Relaxed crystal structures

AgIn2SbTe2 (Cm), no spin, relaxed in r2SCAN+rVV10:
{"group": "Cm", "cell": {"a": 15.189, "b": 4.583, "c": 6.488, "beta": 115.45}, "sites": [["Ag", "2a", 0, 0, 0], ["In", "2a", 0.3285, 0, 0.2975], ["In", "2a", 0.6661, 0, 0.6643], ["Te", "2a", 0, 0.5, 0.2373], ["Te", "2a", 0.3356, 0.5, 0.5748], ["Sb", "2a", 0.6563, 0.5, 0.8996]]}
